Relaxed structures: amorphous SiO2/HfO2 with an oxide layer of 75% Ca and 25% Ta

Each slab has the added oxide between SiO2 below and HfO2 above. Learned potentials melted, quenched and relaxed it. DFT then relaxed only its middle, for up to 12 steps.

A slab (Ca6Hf24O107Si24Ta2), relaxed in r2SCAN:
163
Lattice="10.5 0 0 0 10.5 0 0 0 29" pbc="T T F"
O 6.786 10.088 5.288
O 1.712 0.873 5.417
O 9.535 0.22 5.493
O 4.285 0.281 5.481
O 4.627 8.132 5.547
O 7.779 2.079 5.847
O 3.583 2.873 5.84
O 4.343 5.45 5.795
O 2.183 6.984 5.863
Si 5.308 9.598 5.899
Si 8.001 0.454 6.026
Si 3.167 1.306 6.049
Si 0.483 0.132 6.228
O 9.868 6.897 6.172
Si 3.774 6.914 6.259
O 8.024 4.979 6.439
O 0.832 9.074 6.501
Si 4.42 4.039 6.623
Si 0.841 7.464 6.651
Si 7.532 3.424 6.771
O 5.934 3.531 6.83
Si 8.569 6.41 7.062
O 7.524 7.674 7.304
O 5.565 9.463 7.496
O 7.997 10.326 7.555
O 0.487 0.898 7.675
O 3.092 1.121 7.654
O 3.866 6.94 7.904
O 8.294 2.97 8.123
O 3.903 4.361 8.137
Si 7.041 9.083 8.057
O 1.005 6.893 8.175
Si 1.804 0.98 8.62
O 9.058 6.115 8.572
Si 3.947 5.738 9.01
Si 10.24 7.018 9.218
O 9.828 8.604 9.29
O 1.948 2.335 9.514
Si 8.746 2.261 9.548
O 6.8 8.576 9.581
O 5.453 5.998 9.715
O 1.359 10.292 9.653
O 9.189 0.667 9.772
O 10.095 3 10.003
Si 10.282 9.975 10.048
O 2.914 5.99 10.207
Si 5.941 7.465 10.485
O 7.604 2.653 10.646
O 10.448 6.455 10.681
O 4.437 8.137 10.702
Si 1.003 2.767 10.759
Si 3.238 7.229 11.302
O 1.226 4.238 11.421
Ca 4.819 3.41 11.479
O 3.707 1.639 11.619
O 1.812 7.923 11.592
Si 10.456 5.249 11.747
O 10.323 9.637 11.658
O 8.965 4.682 11.75
O 6.732 7.154 11.829
O 1.077 1.722 11.995
Si 7.976 3.425 12.092
Si 2.583 1.185 12.621
O 3.711 6.526 12.644
Si 1.14 9.048 12.554
O 6.601 3.99 12.68
O 2.333 10.089 12.695
O 8.664 2.464 13.152
O 0.374 5.814 13.179
Ca 8.525 7.802 13.253
O 3.829 4.146 13.379
Ca 5.711 5.87 13.605
Ca 9.619 0.612 13.762
Hf 2.284 5.452 13.774
O 0.367 8.804 13.946
O 7.566 9.705 13.891
O 2.732 1.64 14.146
O 5.612 1.594 14.549
O 7.633 6.313 14.726
O 2.26 7.096 14.814
Hf 3.961 2.894 15.058
Ca 7.486 3.136 15.098
Ta 6.465 0.049 15.182
O 2.065 4.166 15.295
O 5.468 4.404 15.462
O 8.204 0.922 15.638
O 0.153 1.766 15.555
O 5.288 9.039 15.598
O 9.361 4.63 15.796
Si 8.678 6.108 15.924
O 9.799 7.258 15.866
Ta 1.134 7.993 16.051
Hf 0.454 3.504 16.322
Si 4.452 8.372 16.848
O 2.87 8.791 16.779
O 0.376 9.635 16.784
O 4.784 6.794 16.908
O 6.175 0.532 17.036
O 3.82 2.621 16.993
Hf 9.65 0.731 17.064
Hf 5.853 5.129 17.227
O 1.389 6.585 17.314
O 7.024 3.424 17.397
O 7.817 6.128 17.378
O 9.631 2.64 17.844
O 1.553 3.195 17.968
O 8.287 9.898 17.982
O 4.886 9.012 18.311
Hf 6.336 10.327 18.774
Hf 3.465 2.934 18.927
O 5.037 4.276 18.875
Ca 2.822 9.921 18.976
O 10.401 0.626 19.129
O 5.062 1.509 19.239
Hf 6.641 2.921 19.22
O 10.201 7.607 19.196
O 10.244 4.962 19.346
Hf 8.66 6.236 19.342
Hf 1.407 6.327 19.265
Hf 0.351 2.724 19.471
Hf 9.429 9.404 19.52
O 7.567 1.176 19.827
O 2.184 1.53 19.805
O 2.335 4.569 19.845
O 7.726 8.164 19.834
O 7.52 4.662 19.86
O 2.224 8.023 19.852
O 3.707 2.894 21.471
O 8.958 2.89 21.467
O 3.708 6.393 21.47
O 8.957 6.389 21.468
O 3.707 9.891 21.47
O 8.957 9.889 21.468
O 1.179 2.89 21.666
O 6.43 2.89 21.665
O 1.18 6.392 21.665
O 6.428 6.39 21.663
O 1.179 9.892 21.666
O 6.428 9.89 21.663
Hf 2.292 1.141 21.954
Hf 7.542 1.14 21.95
Hf 2.292 4.643 21.954
Hf 7.543 4.64 21.95
Hf 2.293 8.142 21.953
Hf 7.542 8.141 21.951
Hf 4.957 2.89 23.055
Hf 10.205 2.89 23.054
Hf 4.956 6.389 23.054
Hf 10.204 6.389 23.053
Hf 4.956 9.889 23.055
Hf 10.206 9.889 23.055
O 3.658 1.143 23.428
O 8.908 1.143 23.425
O 3.658 4.647 23.43
O 8.908 4.642 23.426
O 3.659 8.143 23.429
O 8.908 8.141 23.426
O 0.85 1.139 23.478
O 6.1 1.14 23.476
O 0.849 4.64 23.476
O 6.1 4.639 23.476
O 0.85 8.14 23.478
O 6.101 8.139 23.474

A slab (Ca6Hf24O107Si24Ta2), relaxed in r2SCAN:
163
Lattice="10.5 0 0 0 10.5 0 0 0 29" pbc="T T F"
O 10.209 9.089 5.374
O 5.078 9.391 5.439
O 7.659 10.104 5.364
O 9.969 1.146 5.462
O 5.818 1.536 5.479
O 4.571 6.675 5.555
O 2.568 8.235 5.574
O 1.618 2.688 5.725
Si 6.171 0 5.94
O 4.926 4.071 5.926
Si 9.177 10.267 5.895
O 2.42 5.132 5.966
Si 4.148 8.184 6.029
O 7.561 3.459 6.114
Si 1.2 8.951 6.088
O 1.77 10.483 6.1
Si 0.911 1.338 6.231
Si 6.017 2.934 6.318
Si 4.015 5.354 6.343
Si 1.333 4.062 6.559
O 10.188 4.301 6.566
Si 8.727 3.839 7.203
O 0.701 8.116 7.392
O 9.097 10.41 7.535
O 6.209 0.022 7.57
O 4.386 8.223 7.651
O 0.667 1.459 7.83
O 5.759 2.565 7.889
O 4.184 5.686 7.952
O 1.819 3.884 8.081
O 8.077 5.046 8.064
O 8.884 2.545 8.176
Si 9.695 1.157 8.421
Si 5.887 1.155 8.68
Si 4.749 7.035 8.712
O 6.361 6.863 8.922
Si 0.97 7.788 8.927
O 1.65 6.341 8.986
Si 1.664 4.776 9.447
Si 7.298 5.603 9.359
O 2.095 8.887 9.387
O 4.531 0.916 9.578
O 7.092 1.195 9.766
O 9.914 0.725 9.999
O 10.271 7.964 9.973
O 6.444 4.454 10.114
O 0.122 4.685 10.146
O 4.118 7.375 10.164
O 8.422 6.034 10.431
O 2.592 4.259 10.581
Si 2.981 8.412 10.652
Si 4.249 0.632 11.158
Si 9.623 5.351 11.258
Si 7.064 1.259 11.382
O 3.598 9.693 11.358
Si 0.273 7.987 11.526
Si 9.81 0.394 11.613
Si 6.396 4.187 11.728
O 1.884 7.761 11.683
O 5.677 0.654 11.912
Ca 1.151 3.23 11.903
O 8.222 0.332 11.988
O 3.336 1.682 12.018
O 7.267 2.753 11.984
O 4.876 3.773 12.029
O 10.346 9.413 12.136
O 10.093 6.687 12.203
O 9.526 4.271 12.427
O 10.469 1.472 12.567
O 6.89 5.344 12.648
Si 3.898 2.944 12.949
O 2.621 3.662 13.545
Ca 8.908 2.585 13.957
Ca 8.434 5.924 13.982
O 4.58 9.655 14.071
O 4.853 2.354 14.225
O 4.767 5.387 14.773
Ta 4.55 0.586 15.105
O 0.015 4.794 15.141
Ca 2.453 5.185 15.165
Ca 5.012 7.691 15.155
O 7.194 7.188 15.334
O 8.805 0.716 15.37
O 7.322 3.78 15.391
Ca 10.188 9.444 15.438
O 9.811 7.3 15.669
Ta 5.477 4.077 15.76
O 2.848 0.463 15.87
O 2.88 7.336 16.001
O 5.965 0.257 16.227
Si 10.19 5.864 16.253
O 3.788 3.433 16.437
Hf 7.865 0.702 17.038
Hf 7.689 7.483 17.147
O 8.843 5.551 17.219
O 5.861 8.241 17.339
O 8.595 9.272 17.258
O 8.987 2.401 17.448
O 6.026 5.154 17.356
O 0.827 5.901 17.435
O 6.409 2.379 17.494
O 0.87 9.19 17.494
O 1.181 2.15 17.64
Hf 2.207 0.307 17.785
Hf 7.76 3.903 17.874
Hf 2.483 7.428 17.903
O 3.266 5.486 17.97
Hf 2.696 3.53 18.205
O 3.474 9.337 18.214
O 3.602 1.597 18.492
O 9.08 0.474 19.021
O 9.117 7.408 19.016
Hf 10.266 2.189 19.093
Hf 5.234 8.855 19.117
Hf 10.09 9.211 19.089
Hf 5.364 2.115 19.203
Hf 4.989 5.607 19.182
Hf 10.25 5.774 19.232
O 9.198 4.01 19.344
O 3.928 7.303 19.435
O 6.159 0.249 19.502
O 1.1 0.328 19.594
O 4.112 3.773 19.568
O 1.21 3.899 19.597
O 6.587 3.862 19.61
O 6.457 7.196 19.603
O 1.133 7.349 19.61
O 0.016 2.079 21.264
O 5.267 2.082 21.268
O 0.021 5.582 21.267
O 5.27 5.58 21.268
O 0.019 9.084 21.267
O 5.27 9.083 21.269
O 2.545 2.082 21.466
O 7.795 2.08 21.464
O 2.549 5.58 21.465
O 7.798 5.581 21.462
O 2.548 9.082 21.465
O 7.796 9.081 21.471
Hf 1.434 0.33 21.75
Hf 6.684 0.331 21.754
Hf 1.434 3.831 21.751
Hf 6.684 3.831 21.751
Hf 1.436 7.331 21.751
Hf 6.685 7.33 21.753
Hf 4.02 2.08 22.856
Hf 9.271 2.079 22.852
Hf 4.022 5.579 22.855
Hf 9.271 5.579 22.852
Hf 4.022 9.081 22.854
Hf 9.274 9.08 22.855
O 0.07 0.332 23.224
O 5.318 0.332 23.226
O 0.067 3.83 23.222
O 5.317 3.829 23.225
O 0.069 7.332 23.223
O 5.318 7.329 23.225
O 2.876 0.331 23.277
O 8.128 0.333 23.279
O 2.875 3.831 23.28
O 8.126 3.831 23.275
O 2.878 7.331 23.276
O 8.127 7.328 23.279

A slab (Ca6Hf24O107Si24Ta2), relaxed in r2SCAN:
163
Lattice="10.5 0 0 0 10.5 0 0 0 30" pbc="T T F"
O 7.376 3.233 5.485
O 6.539 0.26 5.893
Si 7.037 1.801 6.27
O 9.09 5.178 6.385
O 6.461 5.6 6.439
Si 7.638 4.477 6.526
O 8.537 1.467 6.798
O 4.227 7.091 6.899
O 10.352 9.984 6.854
O 5.668 2.308 7.01
O 6.605 8.215 6.957
O 0.634 2.072 7.078
O 10.481 7.232 7.113
Si 6.073 9.755 7.109
O 4.453 9.65 7.246
Si 5.798 6.813 7.268
Si 9.944 0.983 7.384
O 2.06 8.692 7.38
O 3.15 3.108 7.475
O 0.946 4.693 7.487
Si 10.15 5.696 7.51
Si 0.469 8.68 7.63
Si 3.575 8.362 7.716
Si 1.544 3.213 7.816
O 7.687 3.846 8.024
Si 4.573 2.698 8.136
O 6.627 10.364 8.525
O 5.784 6.479 8.875
O 9.738 0.863 8.985
O 9.519 5.755 9.004
O 4.537 1.378 9.091
O 5.279 3.87 9.05
O 0.088 8.867 9.212
O 3.736 7.984 9.305
O 1.504 2.949 9.403
Si 6.876 3.673 9.408
Si 5.978 0.838 9.657
O 6.959 2.132 9.88
Si 4.653 6.757 10.01
Si 10.022 10.233 10.184
O 7.511 4.723 10.463
Si 9.118 5.049 10.484
O 8.44 9.674 10.512
O 9.821 3.617 10.575
O 3.496 5.894 10.704
Si 0.67 2.735 10.772
Ca 2.083 8.01 11.004
O 6.077 0.114 11.099
O 0.301 1.148 11.057
O 5.62 7.383 11.108
O 0.251 9.391 11.54
Si 7.345 9.777 11.709
O 9.464 5.808 11.927
O 1.595 3.205 11.984
O 3.659 8.787 12.266
Si 5.001 7.933 12.524
Ca 3.411 4.529 12.619
O 6.457 8.835 12.768
O 8.443 10.281 12.872
Ca 1.818 1.175 13.046
Si 9.937 9.521 12.958
O 9.628 7.982 13.247
O 3.791 2.258 13.505
Si 9.555 6.408 13.469
O 4.749 6.685 13.501
O 0.31 10.251 14.055
O 0.401 6.023 14.356
O 8.32 6.205 14.525
Ca 6.924 9.879 14.711
O 1.564 2.376 14.96
O 3.567 4.494 15.021
Ta 3.653 2.679 15.27
O 7.967 1.278 15.385
O 5.072 8.888 15.424
O 5.552 2.587 15.689
Ca 4.418 6.571 15.651
O 8.431 8.656 15.737
Si 8.266 7.076 15.946
O 3.385 0.587 15.983
Si 0.619 5.903 16.013
Ca 9.791 10.48 15.98
Si 6.855 1.879 16.336
Si 1.011 2.837 16.409
O 0.446 4.344 16.366
O 1.994 6.569 16.565
O 9.732 6.615 16.733
O 6.859 6.722 16.723
Ta 4.467 9.902 16.816
O 6.119 0.458 16.982
O 10.34 1.892 17.022
O 2.459 2.736 17.205
O 7.286 2.631 17.705
O 3.866 8.324 17.761
O 4.572 5.85 18.662
Hf 2.609 6.951 18.688
O 8.158 8.114 18.736
O 0.915 8.154 18.7
O 1.139 0.341 18.813
O 4.407 0.3 18.803
O 4.548 2.848 18.799
O 0.984 5.629 18.826
O 8.107 5.581 18.837
Hf 6.494 6.804 18.773
O 8.123 0.424 18.877
Hf 9.889 1.538 19.028
Hf 6.181 1.627 19.083
Hf 2.748 1.845 19.138
Hf 9.809 6.921 19.108
O 0.966 2.82 19.282
O 6.071 8.427 19.999
O 9.189 2.953 20.175
Hf 4.575 4.4 20.213
O 2.867 8.357 20.286
Hf 1.053 9.497 20.297
Hf 8.046 9.502 20.266
O 6.351 3.181 20.409
Hf 1.166 4.429 20.396
Hf 7.974 4.393 20.427
Hf 4.453 9.552 20.41
O 2.92 3.241 20.625
O 9.79 8.346 20.608
O 2.812 5.726 20.668
O 6.263 5.748 20.727
O 2.796 0.442 20.825
O 6.274 0.384 20.781
O 9.873 0.354 20.777
O 9.829 5.609 20.811
O 1.056 4.536 22.459
O 4.55 4.537 22.458
O 8.053 4.542 22.453
O 1.051 9.788 22.456
O 4.559 9.789 22.454
O 8.05 9.79 22.456
O 4.556 1.813 22.649
O 8.054 1.818 22.64
O 4.553 7.064 22.647
O 8.053 7.065 22.649
O 1.052 1.812 22.656
O 1.056 7.062 22.651
Hf 2.803 0.7 22.939
Hf 6.306 0.697 22.938
Hf 9.801 0.7 22.94
Hf 2.804 5.947 22.943
Hf 6.302 5.949 22.939
Hf 9.803 5.951 22.939
Hf 1.053 3.285 24.043
Hf 4.555 3.282 24.041
Hf 8.053 3.284 24.035
Hf 1.054 8.534 24.039
Hf 4.555 8.534 24.038
Hf 8.052 8.534 24.04
O 2.803 4.575 24.417
O 6.302 4.574 24.409
O 9.802 4.577 24.41
O 2.804 9.827 24.408
O 6.303 9.826 24.414
O 9.798 9.827 24.411
O 2.805 2.135 24.466
O 6.308 2.133 24.463
O 9.798 2.136 24.466
O 2.805 7.386 24.467
O 6.302 7.383 24.466
O 9.803 7.386 24.465

A slab (Ca6Hf24O107Si24Ta2), relaxed in r2SCAN:
163
Lattice="10.5 0 0 0 10.5 0 0 0 29" pbc="T T F"
O 6.931 1.698 5.289
O 6.355 4.455 5.519
O 7.755 9.486 5.513
O 8.863 3.273 5.638
O 6.727 7.056 5.788
Si 7.271 3.165 5.933
O 9.401 7.14 5.876
Si 6.895 0.259 6.091
O 0.881 2.665 6.126
O 5.298 10.439 6.093
O 4.234 6.1 6.203
Si 8.002 7.991 6.175
Si 5.842 5.8 6.334
O 1.516 6.285 6.342
O 3.029 1.208 6.711
O 3.01 3.944 6.734
Si 10.006 3.238 6.775
Si 2.876 5.554 6.927
Si 10.464 6.344 6.882
Si 2.219 2.569 7.045
O 10.113 4.796 7.221
Si 4.367 0.51 7.297
O 7.133 3.147 7.546
O 7.339 0.576 7.65
O 8.03 8.326 7.76
O 6.109 5.636 7.921
O 9.803 2.257 8.094
O 5.075 1.674 8.199
O 10.271 7.116 8.306
O 4.183 9.731 8.259
Si 6.678 1.872 8.416
O 2.779 5.827 8.527
O 1.797 2.549 8.625
Si 8.895 7.682 8.965
Si 0.358 2.318 9.329
Si 6.43 6.227 9.377
O 5.593 7.601 9.527
O 8.01 6.508 9.617
Si 4.511 8.873 9.627
O 6.873 2.321 9.958
Si 2.652 6.466 10.009
O 3.155 7.992 10.013
O 9.236 8.833 10.045
O 0.496 1.058 10.331
O 10.412 3.592 10.25
O 6.152 4.977 10.378
O 1.176 6.429 10.669
O 4.89 9.905 10.727
Si 6.226 3.462 10.921
O 3.56 5.579 11.119
O 4.665 3.097 11.317
O 2.115 3.432 11.56
Si 0.522 3.665 11.741
Si 9.131 8.897 11.657
Si 3.523 4.1 11.905
Si 0.523 0.833 11.959
O 7.593 8.96 12.106
Si 0.622 6.616 12.212
O 9.799 7.541 12.237
O 7.079 3.421 12.278
O 9.871 10.211 12.255
Ca 4.202 0.322 12.437
O 0.137 5.031 12.532
O 1.883 0.328 12.639
O 0.061 2.337 12.585
Ca 3.891 6.768 13.156
O 1.722 7.278 13.166
O 5.147 8.596 13.254
Si 6.764 8.523 13.424
O 3.679 4.42 13.483
O 7.018 6.895 13.634
Si 6.925 2.946 13.821
O 5.493 2.128 13.998
O 8.141 1.954 14.169
Ca 1.483 9.331 14.498
Ca 9.699 3.82 14.713
O 7.016 4.356 14.689
O 7.122 9.513 14.683
O 3.937 10.442 14.816
O 1.239 4.603 15.016
Si 7.425 5.999 14.966
O 8.996 5.957 15.236
O 3.631 6.264 15.475
O 9.973 9.642 15.499
Hf 8.527 0.41 15.6
Ta 4.787 1.309 15.626
Ta 2.911 4.563 15.559
Ca 4.872 8.41 15.579
O 3.539 2.643 15.957
O 6.502 6.711 16.094
O 6.619 1.395 16.233
O 9.768 2.051 16.184
O 2.579 8.582 16.319
Ca 9.86 7.545 16.884
O 2.549 4.278 17.473
O 4.607 0.853 17.668
O 8.006 8.666 17.651
O 8.398 0.647 17.831
Hf 3.054 7.493 17.827
O 5.038 8.686 17.756
O 1.302 6.575 17.911
O 8.344 6.092 17.954
O 4.742 6.207 18.004
O 1.4 1.279 18.068
Hf 9.956 2.06 18.131
Hf 6.633 7.226 18.134
Hf 6.622 1.904 18.195
Hf 3.165 2.363 18.318
O 5.167 3.27 18.435
O 8.068 3.125 18.664
O 10.43 3.864 18.797
O 10.316 9.008 19.031
Hf 1.404 5.146 19.322
O 2.923 8.95 19.276
Hf 8.409 9.698 19.312
Hf 8.616 4.934 19.433
Hf 4.838 9.869 19.375
Hf 4.658 4.927 19.491
Hf 1.318 10.215 19.47
O 6.49 0.768 19.797
O 2.957 3.653 19.803
O 6.602 5.783 19.841
O 6.588 8.677 19.758
O 3.234 0.91 19.896
O 10.047 0.908 19.912
O 3.095 6.238 19.926
O 10.173 6.081 20.015
O 1.349 4.931 21.563
O 4.856 4.934 21.561
O 8.359 4.927 21.561
O 1.355 10.183 21.566
O 4.858 10.183 21.565
O 8.353 10.177 21.563
O 1.356 2.208 21.754
O 4.855 2.209 21.752
O 8.355 2.203 21.757
O 1.355 7.458 21.755
O 4.855 7.46 21.752
O 8.357 7.454 21.754
Hf 3.105 1.092 22.046
Hf 6.604 1.09 22.047
Hf 10.106 1.089 22.046
Hf 3.104 6.343 22.044
Hf 6.604 6.341 22.042
Hf 10.105 6.338 22.047
Hf 1.355 3.675 23.145
Hf 4.855 3.676 23.142
Hf 8.355 3.675 23.146
Hf 1.356 8.925 23.147
Hf 4.856 8.926 23.146
Hf 8.355 8.923 23.146
O 3.103 4.967 23.513
O 6.605 4.968 23.513
O 10.103 4.965 23.522
O 3.106 10.217 23.517
O 6.606 10.217 23.521
O 10.103 10.215 23.517
O 3.106 2.526 23.572
O 6.602 2.527 23.572
O 10.107 2.524 23.572
O 3.106 7.775 23.573
O 6.604 7.775 23.569
O 10.106 7.774 23.573

A slab (Ca6Hf24O107Si24Ta2), relaxed in r2SCAN:
163
Lattice="10.5 0 0 0 10.5 0 0 0 29" pbc="T T F"
O 0.493 5.216 5.314
O 2.573 7.153 5.502
O 10.473 7.84 5.757
O 10.097 2.412 5.917
Si 1.056 6.641 5.939
O 5.292 7.533 6.021
O 3.752 9.564 6.054
O 7.954 8.522 6.167
Si 0.107 3.94 6.306
O 7.368 5.939 6.381
Si 3.743 7.962 6.354
O 5.491 1.182 6.52
Si 6.806 7.455 6.637
O 10.063 10.273 6.644
Si 9.496 8.738 6.709
O 2.925 1.389 6.793
Si 4.159 0.345 6.946
Si 9.605 1.288 7.026
O 1.523 3.655 7.01
O 8.011 1.134 7.054
O 6.892 3.44 7.174
O 9.396 4.462 7.243
Si 7.82 4.749 7.407
Si 6.64 1.864 7.451
O 1.114 6.364 7.531
Si 2.595 2.684 7.683
O 3.295 7.754 7.918
O 3.906 3.559 8.002
O 6.683 7.696 8.249
O 9.544 8.254 8.27
O 10.08 1.79 8.52
O 5.128 5.672 8.47
O 4.412 10.347 8.482
Si 2.109 6.927 8.663
O 7.615 5.301 8.925
O 6.284 1.548 9.017
O 2.072 2.208 9.119
Si 4.027 4.717 9.123
Si 6.416 6.373 9.133
O 2.735 5.625 9.436
Si 5.285 0.478 9.742
Si 0.57 2.256 9.707
O 1.196 7.782 9.695
Si 10.091 8.168 9.792
O 0.197 3.716 10.296
O 4.709 4.022 10.408
O 9.923 9.583 10.523
O 5.941 6.718 10.606
O 9.251 7.083 10.637
O 5.963 9.781 10.599
O 4.434 1.397 10.827
O 0.638 1.23 10.965
Si 9.797 0.355 11.499
O 8.523 1.267 11.485
Si 4.673 2.854 11.524
Si 0.153 4.413 11.775
O 1.528 5.355 11.932
O 9.228 5.118 12.059
O 7.819 8.463 12.146
Si 6.402 9.241 12.09
Si 5.657 6.574 12.174
Si 8.615 6.83 12.159
O 3.246 3.291 12.33
O 5.81 2.951 12.642
O 4.33 5.676 12.565
Si 2.857 4.902 12.733
O 7.127 6.13 12.739
O 5.331 8.082 12.681
Ca 8.163 2.875 12.934
O 10.324 0.077 13.041
Ca 1.685 1.563 13.037
O 0.259 3.313 12.969
O 6.13 10.44 13.131
O 9.722 7.149 13.364
O 2.614 4.812 14.308
Ca 4.662 3.79 14.525
O 8.115 0.905 14.634
Ta 9.733 0.003 14.95
Hf 6.002 0.722 14.897
O 3.98 1.459 14.874
Si 9.87 7.759 14.855
Ca 0.449 4.612 14.976
O 8.568 8.76 15.042
O 0.485 8.915 15.123
O 0.874 1.287 15.241
O 6.368 5.416 15.304
O 8.906 3.573 15.363
Ca 6.607 7.697 15.442
O 6.309 2.667 15.536
O 10.047 6.505 15.858
O 5.445 9.596 15.874
Ta 7.306 4.133 16.201
Hf 2.652 1.339 16.381
O 9.524 0.199 16.864
O 2.549 3.079 17.114
Ca 10.113 2.383 17.24
O 0.563 4.515 17.473
O 8.5 4.938 17.576
O 6.66 0.69 17.738
O 6.519 7.938 17.769
O 1.274 0.67 17.888
O 6.237 4.046 17.89
O 9.123 8.019 17.852
Hf 5.332 9.615 17.91
O 3.785 0.577 17.954
Hf 10.112 6.254 17.999
O 1.134 7.779 17.961
Hf 10.462 9.534 18.223
O 3.844 8.493 18.652
Hf 1.853 4.111 18.94
O 8.702 2.562 18.988
O 3.367 5.553 18.974
Hf 4.858 4.233 19.33
Hf 7.731 8.003 19.314
Hf 7.549 0.972 19.402
Hf 7.824 4.38 19.417
Hf 2.435 7.538 19.431
Hf 2.468 0.969 19.501
O 8.872 9.846 19.468
O 3.454 2.809 19.554
O 8.737 6.201 19.631
O 0.951 5.891 19.749
O 1.011 2.443 19.786
O 6.311 9.589 19.837
O 6.298 2.665 19.943
O 6.184 5.718 19.894
O 1.403 9.534 19.867
O 4.64 0.776 21.48
O 9.891 0.773 21.476
O 4.64 4.28 21.482
O 9.892 4.275 21.472
O 4.639 7.776 21.483
O 9.889 7.774 21.473
O 1.92 0.773 21.68
O 7.17 0.772 21.666
O 1.921 4.271 21.676
O 7.17 4.273 21.668
O 1.92 7.774 21.678
O 7.167 7.77 21.674
Hf 0.807 2.522 21.961
Hf 6.055 2.522 21.958
Hf 0.808 6.022 21.958
Hf 6.053 6.02 21.965
Hf 0.806 9.522 21.961
Hf 6.055 9.522 21.96
Hf 3.394 0.772 23.068
Hf 8.641 0.77 23.058
Hf 3.393 4.272 23.069
Hf 8.643 4.27 23.057
Hf 3.393 7.773 23.07
Hf 8.644 7.769 23.059
O 4.69 2.526 23.434
O 9.938 2.525 23.432
O 4.69 6.023 23.444
O 9.939 6.02 23.429
O 4.692 9.525 23.439
O 9.939 9.519 23.432
O 2.248 2.523 23.493
O 7.497 2.52 23.481
O 2.247 6.023 23.489
O 7.498 6.018 23.487
O 2.249 9.523 23.492
O 7.498 9.523 23.482

A slab (Ca6Hf24O107Si24Ta2), relaxed in r2SCAN:
163
Lattice="10.5 0 0 0 10.5 0 0 0 29" pbc="T T F"
O 1.396 0.926 5.278
O 4.021 1.155 5.319
O 2.792 8.955 5.324
O 6.609 2.054 5.473
O 0.823 3.657 5.583
Si 2.76 0.124 5.738
O 9.337 1.757 5.725
O 4.731 3.863 5.848
O 4.261 6.503 5.775
Si 0.438 2.083 5.968
Si 5.057 2.26 6.006
O 1.676 6.366 6.172
Si 2.963 7.455 6.155
O 9.622 5.495 6.384
Si 7.914 2.068 6.478
Si 0.707 5.04 6.522
Si 5.08 5.308 6.573
O 6.716 5.609 6.586
O 8.079 3.522 7.182
Si 8.201 5.135 7.155
O 2.84 0.066 7.357
O 0.707 1.94 7.55
O 5.08 1.998 7.619
O 3.342 8.028 7.632
O 7.493 1.018 7.669
O 5.368 9.921 7.932
O 1.086 4.467 8.034
O 4.499 5.243 8.102
Si 3.788 9.513 8.125
Si 6.01 0.874 8.348
O 8.447 5.785 8.612
Si 0.792 3.009 8.753
O 9.755 3.202 9.312
Si 4.688 5.762 9.626
O 3.347 9.484 9.696
O 1.801 2.785 9.929
O 6.157 6.388 9.855
O 6.247 0.839 9.963
Si 7.702 5.941 10.016
O 3.567 6.848 10.069
Si 8.974 3.352 10.692
O 7.773 4.461 10.682
O 4.43 4.593 10.703
O 8.466 7.099 10.81
Si 3.398 8.296 10.819
O 8.186 9.765 10.848
Si 7.416 0.676 11.114
O 8.429 1.909 11.097
Ca 1.997 4.492 11.205
O 1.976 8.097 11.615
Si 8.482 8.436 11.737
O 10.044 3.934 11.772
O 4.552 8.708 11.82
O 5.302 2.46 11.921
Si 4.735 3.883 12.183
O 9.996 8.454 12.363
Ca 4.459 0.49 12.503
O 0.608 6.019 12.582
O 6.865 0.566 12.654
Si 0.859 7.65 12.685
O 3.309 3.965 12.929
O 7.532 8.284 12.994
O 5.71 4.944 13.12
Si 10.117 4.787 13.163
Ca 5.54 7.457 13.388
O 8.787 5.415 13.812
O 7.543 2.97 13.873
Si 6.796 1.54 14.013
O 0.354 3.837 14.185
O 1.15 7.96 14.24
O 3.719 9.659 14.345
O 3.654 6.749 14.429
O 5.26 1.522 14.476
Ta 6.94 4.721 14.589
Ca 8.781 7.625 14.727
Ca 3.592 4.622 15.099
O 6.877 6.51 15.085
O 7.667 0.778 15.2
Ta 2.921 8.266 15.192
O 0.165 0.859 15.433
Hf 0.197 2.826 15.918
O 5.794 4.119 15.941
Ca 3.977 0.801 16.136
O 1.982 3.692 16.229
O 9.507 8.975 16.379
O 1.65 9.362 16.373
Si 0.188 10.088 16.387
Si 7.047 0.608 16.677
O 5.901 9.966 16.656
O 9.054 3.505 16.756
O 3.791 8.212 16.853
O 6.519 1.93 17.476
O 0.798 2.185 17.799
O 8.071 0.165 17.853
O 3.853 2.444 17.883
O 3.848 4.886 17.907
O 0.246 10.33 18.024
Hf 5.555 3.748 18.104
O 3.678 10.363 18.142
Hf 2.124 3.723 18.283
O 0.138 4.612 18.281
O 7.474 4.596 18.273
O 1.974 6.859 18.32
O 5.596 6.851 18.334
Hf 5.331 8.879 18.328
Si 9.054 3.986 18.395
O 9.05 6.893 18.39
Hf 2.136 8.908 18.464
Hf 9.107 8.936 18.525
O 7.243 8.426 19.186
O 9.012 2.542 19.28
Hf 3.829 6.255 19.434
Hf 7.292 6.353 19.45
O 0.326 8.312 19.443
Hf 0.398 1.242 19.542
Hf 7.328 1.26 19.545
Hf 0.319 6.298 19.495
O 3.774 8.239 19.524
Hf 3.871 1.262 19.573
O 5.668 2.474 19.759
O 2.133 2.406 19.875
O 5.653 10.408 19.879
O 2.111 5.104 20.031
O 5.551 5.112 20.021
O 2.004 10.374 20.026
O 9.054 5.081 20.054
O 9.096 10.474 20.073
O 0.335 1.09 21.68
O 3.845 1.09 21.682
O 7.335 1.09 21.683
O 0.339 6.341 21.68
O 3.843 6.339 21.681
O 7.337 6.34 21.681
O 0.339 3.81 21.869
O 3.841 3.809 21.871
O 7.343 3.81 21.873
O 0.335 9.061 21.884
O 3.839 9.06 21.881
O 7.333 9.059 21.882
Hf 2.091 4.924 22.158
Hf 5.591 4.927 22.158
Hf 9.091 4.925 22.16
Hf 2.087 10.172 22.165
Hf 5.587 10.177 22.17
Hf 9.084 10.173 22.167
Hf 0.337 2.337 23.263
Hf 3.839 2.338 23.265
Hf 7.339 2.339 23.267
Hf 0.336 7.584 23.27
Hf 3.837 7.585 23.27
Hf 7.334 7.584 23.271
O 2.087 1.038 23.637
O 5.588 1.042 23.646
O 9.084 1.039 23.639
O 2.087 6.285 23.636
O 5.588 6.287 23.64
O 9.088 6.287 23.638
O 2.088 3.48 23.683
O 5.59 3.484 23.684
O 9.092 3.482 23.689
O 2.087 8.728 23.692
O 5.584 8.731 23.698
O 9.083 8.729 23.694
